Relaxed crystal structures

PbNd2O2 (I4/mmm), relaxed in r2SCAN:
{"group": "I4/mmm", "cell": {"a": 3.96, "c": 14.668}, "sites": [["Nd", "4e", 0, 0, 0.3319], ["O", "4d", 0, 0.5, 0.25], ["Pb", "2a", 0, 0, 0]]}

Nd2SnO2 (I4/mmm), relaxed in r2SCAN:
{"group": "I4/mmm", "cell": {"a": 3.942, "c": 14.566}, "sites": [["Nd", "4e", 0, 0, 0.3331], ["O", "4d", 0, 0.5, 0.25], ["Sn", "2a", 0, 0, 0]]}

Nd3Ta2N6 (I4/mmm), relaxed in r2SCAN:
{"group": "I4/mmm", "cell": {"a": 4.041, "c": 19.741}, "sites": [["Nd", "2a", 0, 0, 0], ["Nd", "4e", 0, 0, 0.1797], ["Ta", "4e", 0, 0, 0.3989], ["N", "8g", 0, 0.5, 0.0853], ["N", "4e", 0, 0, 0.3007]]}

Nd2O2I (I4/mmm), relaxed in r2SCAN:
{"group": "I4/mmm", "cell": {"a": 4.223, "c": 12.212}, "sites": [["Nd", "4e", 0, 0, 0.3381], ["O", "4d", 0, 0.5, 0.25], ["I", "2a", 0, 0, 0]]}

Pb3La2Nd4O6 (I4/mmm), relaxed in r2SCAN:
{"group": "I4/mmm", "cell": {"a": 3.981, "c": 44.289}, "sites": [["Pb", "2a", 0, 0, 0], ["Pb", "4e", 0, 0, 0.3349], ["Nd", "4e", 0, 0, 0.4442], ["Nd", "4e", 0, 0, 0.1095], ["La", "4e", 0, 0, 0.2217], ["O", "8g", 0, 0.5, 0.0826], ["O", "4d", 0, 0.5, 0.25]]}
